Relaxed structures from a DFT study of C on O's site in a stack of monoclinic HfO2(010) between Pt(111) electrodes

They can include metastable forms and reference structures, such as a clean host or a free molecule. Learned potentials proposed many of the starting structures, and made any amorphous part.

A periodic cell (CHf56O111Pt80), relaxed in r2SCAN:
248
Lattice="10.9768 0 0 3.1423 9.7328 0 -0.1696 0.1661 30.4492" pbc="T T T"
Pt 6.258 4.586 0.008
Pt 11.874 4.745 0.003
Pt 6.674 9.644 0.014
Pt 9.357 9.602 0.045
Pt 7.576 2.173 0.076
Pt 10.316 2.303 0.062
Pt 9.078 4.787 0.067
Pt 5.159 7.122 0.115
Pt 10.581 7.221 0.058
Pt 3.812 9.649 0.122
Pt 12.013 9.556 0.086
Pt 2.365 7.16 0.202
Pt 2.197 3.894 2.242
Pt 3.484 1.448 2.258
Pt 0.744 1.491 2.328
Pt 4.94 3.85 2.253
Pt 7.703 3.851 2.339
Pt 10.44 3.888 2.347
Pt 3.718 6.285 2.327
Pt 6.46 6.281 2.297
Pt 5.171 8.779 2.325
Pt 6.186 1.427 2.382
Pt 8.962 1.441 2.45
Pt 9.182 6.304 2.376
Pt 11.926 6.334 2.409
Pt 7.916 8.732 2.378
Pt 13.401 8.765 2.439
Pt 10.647 8.76 2.47
Pt 3.574 3.006 4.521
Pt 2.1 0.58 4.614
Pt 4.837 0.567 4.646
Pt 6.329 2.991 4.599
Pt 11.81 3.014 4.619
Pt 2.343 5.44 4.601
Pt 5.064 5.442 4.564
Pt 7.809 5.448 4.607
Pt 6.513 7.873 4.596
Pt 10.341 0.576 4.722
Pt 9.078 3.017 4.686
Pt 10.569 5.463 4.658
Pt 3.79 7.881 4.67
Pt 9.294 7.888 4.682
Pt 12.049 7.884 4.731
Pt 7.6 0.574 4.752
Pt 3.704 4.601 6.815
Pt 6.503 4.585 6.828
Pt 2.207 2.136 6.876
Pt 4.944 2.14 6.85
Pt 9.204 4.592 6.945
Pt 11.916 4.604 6.896
Pt 5.211 7.012 6.902
Pt 7.951 7.016 6.882
Pt 6.616 9.409 6.914
Pt 10.44 2.146 6.998
Pt 7.755 2.195 6.991
Pt 2.463 7.036 6.986
Pt 10.652 7.035 7.014
Pt 3.878 9.434 6.97
Pt 9.369 9.473 7.014
Pt 12.118 9.452 7.085
Pt 5.133 3.799 9.02
Pt 3.566 1.252 9.143
Pt 2.394 3.801 9.055
Pt 0.754 1.2 9.201
Pt 6.39 1.433 9.171
Pt 6.606 6.144 9.178
Pt 3.873 6.261 9.233
Pt 7.968 8.543 9.249
Pt 10.617 3.776 9.338
Pt 12.116 6.232 9.257
Pt 10.763 8.68 9.346
Pt 9.436 6.227 9.445
Pt 5.236 8.582 9.408
Pt 13.496 8.597 9.518
Pt 9.062 1.31 9.633
Pt 7.929 3.759 9.624
C 7.962 5.492 10.59
O 6.342 1.814 11.149
O 2.39 3.726 11.079
O 3.581 1.015 11.182
O 0.882 1.318 11.24
O 4.237 6.178 11.26
O 10.279 8.851 11.418
O 7.722 8.107 11.451
Hf 11.494 3.18 11.72
Hf 6.207 6.436 11.885
Hf 12.352 8.767 11.91
Hf 5.308 0.302 12.003
Hf 9.459 6.996 12.199
Hf 5.25 9.772 12.236
Hf 7.981 2.273 12.293
Hf 3.49 4.689 12.424
O 11.647 7.113 12.704
O 9.992 2.479 12.902
O 5.543 4.785 12.883
O 3.014 9.028 13.196
O 8.528 0.484 13.303
O 5.413 7.852 13.29
O 3.79 0.18 13.429
O 1.448 4.12 13.368
O 10.015 5.428 13.425
O 6.221 1.596 13.5
O 7.706 6.542 13.451
O 3.861 3.063 13.599
O 1.44 1.321 13.692
O 7.739 3.623 13.725
O 9.25 8.592 13.659
O 3.016 6.075 13.777
Hf 10.428 1.06 14.369
Hf 11.922 5.873 14.372
Hf 5.717 3.425 14.473
Hf 7.285 8.3 14.56
Hf 3.824 7.605 14.817
Hf 2.319 2.727 14.93
Hf 8.553 5.133 14.882
Hf 6.995 0.271 14.968
O 12.757 7.491 15.414
O 11.221 2.552 15.546
O 6.501 4.992 15.555
O 8.206 9.748 15.742
O 8.885 0.826 15.866
O 10.463 5.685 15.923
O 5.729 8.115 15.915
O 3.408 9.373 15.936
O 4.214 3.263 16.037
O 1.834 4.508 15.987
O 8.114 6.899 16.049
O 6.546 2.057 16.053
O 2.63 1.303 16.354
O 8.872 3.765 16.376
O 4.131 6.247 16.364
O 10.483 8.575 16.365
Hf 10.906 3.903 17.028
Hf 12.483 8.756 16.999
Hf 4.636 1.467 17.096
Hf 6.177 6.323 17.059
Hf 8.085 2.254 17.506
Hf 3.363 4.681 17.476
Hf 9.655 7.081 17.499
Hf 4.934 9.528 17.471
O 10.101 2.367 18.141
O 11.709 7.201 18.104
O 5.383 4.813 18.165
O 6.937 9.672 18.188
O 1.466 4.085 18.504
O 7.727 6.52 18.544
O 3.038 8.953 18.481
O 8.514 0.428 18.561
O 6.166 1.657 18.57
O 3.813 2.874 18.624
O 10.089 5.3 18.601
O 5.376 7.736 18.587
O 1.469 1.149 18.951
O 7.738 3.591 18.98
O 3.048 6.008 18.992
O 9.339 8.436 18.986
Hf 10.423 1.004 19.62
Hf 11.996 5.88 19.631
Hf 7.295 8.313 19.648
Hf 5.713 3.46 19.658
Hf 6.981 0.259 20.075
Hf 2.281 2.67 20.071
Hf 8.552 5.127 20.093
Hf 3.845 7.554 20.066
O 4.964 0.114 20.749
O 11.238 2.528 20.729
O 12.781 7.439 20.72
O 6.528 4.982 20.762
O 8.882 0.823 21.082
O 4.188 3.266 21.12
O 10.457 5.72 21.11
O 5.761 8.126 21.101
O 6.523 2.04 21.248
O 1.82 4.472 21.17
O 8.106 6.911 21.224
O 3.411 9.354 21.173
O 8.896 3.732 21.522
O 4.173 6.204 21.548
O 2.638 1.314 21.555
O 10.427 8.663 21.601
Hf 10.887 3.893 22.203
Hf 6.19 6.351 22.239
Hf 12.472 8.787 22.226
Hf 4.647 1.469 22.259
Hf 3.348 4.657 22.637
Hf 8.069 2.217 22.694
Hf 9.654 7.136 22.688
Hf 4.949 9.527 22.659
O 10.097 2.368 23.33
O 11.679 7.25 23.349
O 5.343 4.84 23.355
O 7.015 9.651 23.362
O 3.8 2.876 23.724
O 1.439 4.075 23.702
O 10.073 5.305 23.708
O 7.743 6.602 23.741
O 5.381 7.732 23.728
O 3.034 8.924 23.673
O 8.502 0.432 23.766
O 6.173 1.627 23.847
O 7.681 3.67 24.011
O 1.513 1.128 24.146
O 2.988 6.015 24.107
O 9.42 8.396 24.336
Hf 10.436 0.992 24.792
Hf 5.682 3.462 24.798
Hf 11.964 5.85 24.783
Hf 7.356 8.372 24.874
Hf 8.515 5.163 25.169
Hf 3.886 7.487 25.191
Hf 2.31 2.691 25.284
Hf 7.051 0.237 25.451
O 6.556 4.97 25.868
O 11.284 2.434 25.961
O 12.862 7.197 26.136
O 8.179 9.832 26.056
O 8.935 0.715 26.209
O 4.208 3.131 26.211
O 10.357 5.687 26.181
O 5.759 8.123 26.19
O 3.425 9.223 26.242
O 8.914 3.555 26.329
O 1.751 4.429 26.369
O 4.247 6.043 26.643
O 8.084 6.897 26.599
O 6.563 2.024 26.725
O 2.608 1.344 26.779
O 10.596 8.533 27.078
Hf 10.699 3.801 27.331
Hf 6.198 6.306 27.422
Hf 4.569 1.53 27.466
Hf 12.673 8.962 27.482
Hf 5 9.432 27.747
Hf 2.62 5.642 27.813
Hf 9.792 6.834 27.921
Hf 7.772 3.172 28.003
O 6.323 4.571 28.408
O 8.947 4.961 28.383
O 11.497 5.446 28.38
O 6.908 9.624 28.45
O 9.707 2.484 28.496
O 2.218 7.394 28.624
O 5.053 7.538 28.562
O 3.234 9.87 28.574
Pt 4.712 2.391 30.118
Pt 3.409 4.786 30.198
Pt 1.978 2.471 30.316
Pt 7.737 7.35 30.393

A periodic cell (CHf56O111Pt80), relaxed in r2SCAN:
248
Lattice="10.9768 0 0 3.1423 9.7328 0 -0.1696 0.1661 30.4492" pbc="T T T"
Pt 10.322 2.28 0.049
Pt 6.268 4.557 0.01
Pt 10.602 7.207 0.046
Pt 12.03 9.531 0.048
Pt 6.688 9.627 0.026
Pt 7.586 2.148 0.064
Pt 9.09 4.772 0.059
Pt 5.181 7.101 0.121
Pt 3.833 9.622 0.124
Pt 9.371 9.581 0.052
Pt 2.394 7.138 0.19
Pt 2.23 3.874 2.237
Pt 3.509 1.431 2.271
Pt 0.766 1.468 2.324
Pt 4.971 3.838 2.26
Pt 7.727 3.836 2.327
Pt 10.467 3.869 2.317
Pt 3.753 6.269 2.319
Pt 6.496 6.273 2.312
Pt 5.197 8.763 2.336
Pt 6.209 1.413 2.383
Pt 8.983 1.412 2.417
Pt 9.215 6.293 2.375
Pt 11.961 6.317 2.386
Pt 7.944 8.72 2.403
Pt 13.428 8.737 2.432
Pt 10.673 8.743 2.465
Pt 3.601 2.993 4.529
Pt 2.131 0.566 4.633
Pt 6.353 2.987 4.6
Pt 9.102 2.99 4.632
Pt 11.838 2.994 4.593
Pt 2.392 5.431 4.581
Pt 5.104 5.438 4.573
Pt 7.837 5.439 4.62
Pt 10.609 5.456 4.613
Pt 6.554 7.869 4.631
Pt 10.367 0.54 4.693
Pt 4.865 0.56 4.664
Pt 7.623 0.553 4.738
Pt 3.841 7.873 4.682
Pt 9.31 7.87 4.706
Pt 12.078 7.862 4.712
Pt 3.755 4.602 6.82
Pt 11.971 4.617 6.817
Pt 2.234 2.131 6.887
Pt 4.964 2.143 6.864
Pt 10.455 2.099 6.917
Pt 6.551 4.578 6.863
Pt 9.232 4.585 6.87
Pt 5.242 7.015 6.925
Pt 7.765 2.164 6.959
Pt 2.503 7.045 6.959
Pt 7.977 6.992 6.96
Pt 10.67 7.04 6.993
Pt 3.907 9.438 7.007
Pt 6.64 9.392 6.957
Pt 9.377 9.462 7.026
Pt 12.133 9.438 7.072
Pt 2.432 3.828 9.049
Pt 5.169 3.832 9.047
Pt 3.56 1.264 9.147
Pt 10.693 3.708 9.057
Pt 0.748 1.182 9.245
Pt 6.393 1.462 9.159
Pt 3.857 6.272 9.238
Pt 12.104 6.26 9.187
Pt 6.587 6.112 9.261
Pt 7.917 8.472 9.301
Pt 10.707 8.648 9.339
Pt 5.216 8.581 9.499
Pt 13.472 8.594 9.523
Pt 9.031 1.259 9.607
Pt 9.396 6.164 9.581
Pt 7.986 3.769 9.733
C 9.642 4.452 10.601
O 6.33 1.821 11.14
O 2.208 3.908 11.062
O 3.567 1.079 11.183
O 0.84 1.496 11.28
O 4.123 6.228 11.287
O 7.747 8.091 11.438
O 10.285 8.879 11.427
Hf 11.31 3.374 11.771
Hf 6.08 6.509 11.853
Hf 12.355 8.796 11.91
Hf 5.284 0.315 11.981
Hf 2.05 0.137 12.204
Hf 9.528 7.043 12.237
Hf 7.958 2.284 12.296
Hf 3.422 4.694 12.423
O 11.661 7.127 12.712
O 5.494 4.813 12.843
O 9.96 2.478 12.977
O 2.995 9.045 13.2
O 8.504 0.487 13.321
O 7.697 6.508 13.343
O 5.377 7.884 13.268
O 3.767 0.173 13.39
O 1.408 4.127 13.403
O 6.196 1.608 13.488
O 10.033 5.472 13.491
O 3.821 3.063 13.579
O 7.701 3.648 13.709
O 9.233 8.598 13.663
O 1.427 1.289 13.762
O 3.006 6.068 13.809
Hf 10.41 1.061 14.403
Hf 5.681 3.45 14.44
Hf 11.919 5.892 14.427
Hf 7.263 8.297 14.518
Hf 3.809 7.626 14.819
Hf 2.294 2.733 14.941
Hf 8.526 5.136 14.88
Hf 6.973 0.289 14.97
O 12.741 7.52 15.421
O 6.466 5.016 15.527
O 11.205 2.561 15.575
O 8.168 9.758 15.712
O 8.862 0.839 15.886
O 5.715 8.127 15.89
O 6.522 2.072 16.042
O 4.192 3.278 16.021
O 1.814 4.528 16
O 10.449 5.698 15.962
O 8.097 6.908 16.011
O 3.389 9.378 15.958
O 2.614 1.32 16.371
O 8.846 3.776 16.372
O 4.111 6.27 16.373
O 10.457 8.591 16.368
Hf 10.886 3.914 17.048
Hf 6.157 6.337 17.047
Hf 12.462 8.771 17.02
Hf 4.62 1.475 17.083
Hf 8.062 2.261 17.505
Hf 3.35 4.693 17.479
Hf 9.634 7.087 17.493
Hf 4.922 9.538 17.476
O 11.688 7.211 18.108
O 10.074 2.38 18.154
O 5.374 4.821 18.152
O 6.931 9.675 18.179
O 1.453 4.093 18.511
O 7.715 6.532 18.521
O 3.022 8.962 18.493
O 8.498 0.435 18.567
O 6.153 1.663 18.561
O 3.802 2.884 18.618
O 10.072 5.31 18.612
O 5.363 7.745 18.58
O 1.457 1.156 18.954
O 7.722 3.601 18.977
O 3.035 6.016 18.994
O 9.328 8.44 18.989
Hf 10.41 1.014 19.628
Hf 11.982 5.889 19.638
Hf 7.285 8.319 19.642
Hf 5.7 3.467 19.652
Hf 6.967 0.264 20.077
Hf 2.272 2.678 20.072
Hf 8.539 5.131 20.096
Hf 3.833 7.563 20.067
O 4.951 0.122 20.744
O 11.231 2.535 20.732
O 12.77 7.448 20.721
O 6.512 4.993 20.753
O 8.871 0.828 21.086
O 4.177 3.272 21.115
O 10.447 5.727 21.116
O 5.751 8.133 21.096
O 6.512 2.048 21.243
O 1.81 4.48 21.171
O 8.096 6.916 21.218
O 3.401 9.361 21.178
O 8.886 3.737 21.521
O 4.161 6.213 21.549
O 2.629 1.32 21.555
O 10.416 8.671 21.605
Hf 10.879 3.898 22.209
Hf 6.18 6.358 22.238
Hf 12.463 8.792 22.231
Hf 4.639 1.475 22.257
Hf 3.34 4.662 22.636
Hf 8.06 2.217 22.694
Hf 9.647 7.138 22.686
Hf 4.942 9.53 22.659
O 10.09 2.368 23.329
O 5.338 4.839 23.345
O 11.672 7.252 23.346
O 7.012 9.652 23.357
O 3.795 2.878 23.721
O 1.435 4.077 23.701
O 10.067 5.308 23.708
O 7.738 6.606 23.736
O 5.374 7.736 23.725
O 3.028 8.927 23.675
O 8.495 0.434 23.771
O 6.167 1.629 23.84
O 7.678 3.671 24.009
O 1.511 1.127 24.148
O 2.985 6.018 24.107
O 9.416 8.395 24.339
Hf 10.431 0.992 24.796
Hf 5.678 3.463 24.791
Hf 11.963 5.857 24.785
Hf 7.353 8.376 24.87
Hf 8.512 5.165 25.167
Hf 3.878 7.492 25.194
Hf 2.309 2.689 25.284
Hf 7.05 0.233 25.457
O 6.549 4.975 25.851
O 11.282 2.436 25.956
O 12.857 7.202 26.129
O 8.176 9.834 26.054
O 8.935 0.714 26.214
O 4.209 3.132 26.209
O 10.357 5.689 26.18
O 5.757 8.123 26.187
O 3.425 9.227 26.249
O 8.912 3.558 26.326
O 1.751 4.427 26.364
O 4.245 6.046 26.644
O 8.084 6.893 26.601
O 6.564 2.022 26.723
O 2.608 1.347 26.785
O 10.595 8.534 27.079
Hf 10.701 3.803 27.325
Hf 6.197 6.297 27.412
Hf 4.571 1.532 27.468
Hf 12.673 8.971 27.503
Hf 5.013 9.426 27.747
Hf 2.626 5.627 27.813
Hf 9.797 6.832 27.918
Hf 7.778 3.163 28.002
O 6.337 4.569 28.401
O 8.958 4.955 28.383
O 11.507 5.445 28.375
O 9.719 2.474 28.483
O 6.918 9.626 28.455
O 2.25 7.388 28.611
O 5.087 7.534 28.571
O 3.254 9.867 28.581
Pt 4.725 2.372 30.12
Pt 3.422 4.765 30.194
Pt 1.989 2.45 30.331
Pt 11.712 4.896 30.444
Pt 7.757 7.341 30.423

A periodic cell (CHf56O111Pt80), relaxed in r2SCAN:
248
Lattice="10.9768 0 0 3.1423 9.7328 0 -0.1696 0.1661 30.4492" pbc="T T T"
Pt 6.253 4.579 0
Pt 11.87 4.739 0.006
Pt 6.669 9.634 0.014
Pt 9.354 9.597 0.039
Pt 7.572 2.169 0.067
Pt 10.313 2.295 0.062
Pt 9.076 4.783 0.063
Pt 5.157 7.116 0.112
Pt 10.578 7.22 0.055
Pt 3.812 9.64 0.127
Pt 12.013 9.553 0.08
Pt 2.364 7.157 0.203
Pt 4.939 3.842 2.246
Pt 3.483 1.445 2.263
Pt 0.74 1.487 2.333
Pt 7.701 3.844 2.331
Pt 2.198 3.891 2.251
Pt 10.44 3.884 2.348
Pt 3.714 6.277 2.326
Pt 6.457 6.274 2.289
Pt 5.169 8.776 2.324
Pt 6.184 1.42 2.373
Pt 8.962 1.435 2.445
Pt 9.184 6.295 2.369
Pt 11.918 6.331 2.405
Pt 7.915 8.718 2.368
Pt 10.645 8.761 2.465
Pt 13.4 8.754 2.451
Pt 3.572 2.997 4.532
Pt 2.099 0.575 4.619
Pt 4.833 0.552 4.633
Pt 6.32 2.977 4.587
Pt 11.81 3.01 4.624
Pt 2.337 5.436 4.601
Pt 5.057 5.43 4.553
Pt 7.814 5.449 4.59
Pt 6.516 7.868 4.592
Pt 10.34 0.578 4.724
Pt 9.075 3.018 4.681
Pt 10.568 5.459 4.67
Pt 3.794 7.873 4.674
Pt 9.29 7.882 4.673
Pt 12.047 7.881 4.729
Pt 7.599 0.571 4.751
Pt 3.722 4.583 6.834
Pt 6.492 4.574 6.781
Pt 2.21 2.134 6.885
Pt 4.948 2.136 6.865
Pt 11.926 4.603 6.898
Pt 5.194 7.026 6.877
Pt 7.955 7 6.889
Pt 6.613 9.405 6.92
Pt 7.754 2.172 6.978
Pt 10.442 2.151 7
Pt 9.202 4.595 6.958
Pt 2.452 7.021 6.99
Pt 10.65 7.038 7.004
Pt 3.874 9.436 6.976
Pt 9.355 9.454 7.004
Pt 12.116 9.447 7.08
Pt 3.555 1.25 9.141
Pt 2.43 3.81 9.069
Pt 5.203 3.826 9.107
Pt 6.6 6.22 9.123
Pt 0.747 1.21 9.2
Pt 6.357 1.342 9.161
Pt 3.807 6.29 9.235
Pt 12.065 6.205 9.282
Pt 7.972 8.504 9.28
Pt 10.73 8.599 9.337
Pt 10.644 3.806 9.362
Pt 5.216 8.589 9.438
Pt 8.005 3.769 9.473
Pt 13.465 8.604 9.512
Pt 9.045 1.29 9.618
Pt 9.389 6.157 9.621
C 6.502 4.637 10.348
O 6.368 1.789 11.13
O 2.385 3.732 11.093
O 3.581 1.01 11.178
O 0.87 1.33 11.243
O 4.189 6.179 11.272
O 7.741 8.07 11.44
O 10.308 8.87 11.421
Hf 11.493 3.191 11.737
Hf 6.135 6.442 11.872
Hf 12.379 8.788 11.907
Hf 5.309 0.295 11.99
Hf 9.551 7.021 12.207
Hf 5.242 9.782 12.234
Hf 7.98 2.253 12.29
Hf 3.459 4.699 12.467
O 11.665 7.146 12.733
O 9.986 2.491 12.92
O 5.442 4.931 13.076
O 3.021 9.044 13.199
O 8.531 0.492 13.313
O 5.401 7.861 13.295
O 3.792 0.166 13.416
O 1.455 4.127 13.386
O 10.049 5.435 13.438
O 7.728 6.494 13.357
O 6.22 1.6 13.491
O 3.857 3.042 13.589
O 1.442 1.332 13.693
O 7.705 3.653 13.669
O 9.247 8.599 13.656
O 2.978 6.107 13.788
Hf 10.432 1.067 14.381
Hf 11.926 5.882 14.401
Hf 5.707 3.438 14.472
Hf 7.29 8.277 14.53
Hf 3.828 7.609 14.829
Hf 2.325 2.725 14.938
Hf 8.558 5.12 14.869
Hf 6.988 0.275 14.969
O 12.759 7.499 15.441
O 11.236 2.547 15.559
O 6.539 4.958 15.6
O 8.193 9.74 15.727
O 8.888 0.827 15.871
O 10.464 5.685 15.94
O 5.743 8.11 15.908
O 3.416 9.376 15.94
O 4.215 3.265 16.036
O 1.837 4.512 15.994
O 8.127 6.894 16.008
O 6.545 2.049 16.052
O 8.89 3.739 16.343
O 2.636 1.301 16.356
O 4.144 6.238 16.355
O 10.479 8.58 16.365
Hf 10.91 3.903 17.034
Hf 12.482 8.765 17.01
Hf 4.639 1.461 17.09
Hf 6.183 6.319 17.053
Hf 8.086 2.255 17.502
Hf 3.366 4.683 17.483
Hf 9.654 7.082 17.492
Hf 4.94 9.529 17.474
O 10.098 2.374 18.149
O 11.698 7.211 18.113
O 5.377 4.825 18.176
O 6.942 9.673 18.188
O 1.469 4.087 18.509
O 7.733 6.528 18.525
O 3.039 8.958 18.485
O 8.513 0.435 18.563
O 6.167 1.66 18.569
O 3.815 2.875 18.621
O 10.088 5.3 18.6
O 5.377 7.739 18.587
O 1.471 1.152 18.95
O 7.736 3.603 18.964
O 3.043 6.02 18.984
O 9.339 8.439 18.984
Hf 10.425 1.008 19.624
Hf 11.995 5.885 19.633
Hf 7.297 8.314 19.647
Hf 5.713 3.461 19.655
Hf 6.98 0.26 20.075
Hf 2.284 2.672 20.072
Hf 8.554 5.127 20.092
Hf 3.847 7.558 20.066
O 4.965 0.116 20.749
O 11.243 2.528 20.733
O 12.784 7.44 20.724
O 6.532 4.982 20.761
O 8.884 0.824 21.083
O 4.19 3.268 21.118
O 10.458 5.722 21.11
O 5.763 8.128 21.102
O 6.525 2.042 21.246
O 1.822 4.475 21.17
O 8.108 6.912 21.217
O 3.414 9.356 21.174
O 8.899 3.731 21.515
O 4.176 6.204 21.544
O 2.641 1.315 21.555
O 10.428 8.665 21.601
Hf 10.89 3.896 22.204
Hf 6.191 6.352 22.237
Hf 12.473 8.789 22.227
Hf 4.648 1.471 22.259
Hf 3.349 4.66 22.637
Hf 8.07 2.219 22.694
Hf 9.655 7.138 22.687
Hf 4.951 9.529 22.66
O 10.097 2.371 23.33
O 5.343 4.843 23.355
O 11.678 7.254 23.35
O 7.017 9.653 23.362
O 3.801 2.878 23.722
O 1.44 4.078 23.702
O 10.074 5.307 23.706
O 7.745 6.605 23.737
O 5.382 7.733 23.727
O 3.035 8.927 23.673
O 8.502 0.435 23.766
O 6.174 1.63 23.845
O 7.681 3.675 24.006
O 1.514 1.131 24.145
O 2.988 6.02 24.105
O 9.42 8.399 24.334
Hf 10.436 0.994 24.792
Hf 5.683 3.464 24.797
Hf 11.965 5.853 24.783
Hf 7.356 8.373 24.874
Hf 8.516 5.166 25.168
Hf 3.887 7.489 25.191
Hf 2.311 2.693 25.284
Hf 7.052 0.238 25.452
O 6.558 4.972 25.866
O 11.286 2.436 25.96
O 12.863 7.199 26.137
O 8.18 9.833 26.056
O 8.936 0.716 26.209
O 4.209 3.132 26.209
O 10.358 5.69 26.18
O 5.759 8.125 26.189
O 3.426 9.226 26.243
O 8.916 3.556 26.325
O 1.752 4.431 26.368
O 4.248 6.044 26.642
O 8.085 6.899 26.596
O 6.563 2.026 26.72
O 2.608 1.347 26.779
O 10.596 8.535 27.075
Hf 10.7 3.803 27.328
Hf 6.199 6.308 27.422
Hf 4.569 1.532 27.464
Hf 12.673 8.964 27.484
Hf 4.999 9.434 27.746
Hf 2.62 5.643 27.813
Hf 9.792 6.836 27.92
Hf 7.773 3.173 27.998
O 6.322 4.57 28.402
O 8.947 4.962 28.378
O 11.498 5.446 28.379
O 6.907 9.626 28.45
O 9.709 2.486 28.494
O 2.216 7.395 28.626
O 5.049 7.538 28.559
O 3.234 9.87 28.578
Pt 4.708 2.385 30.116
Pt 3.403 4.78 30.195
Pt 1.974 2.463 30.328
Pt 7.733 7.342 30.387
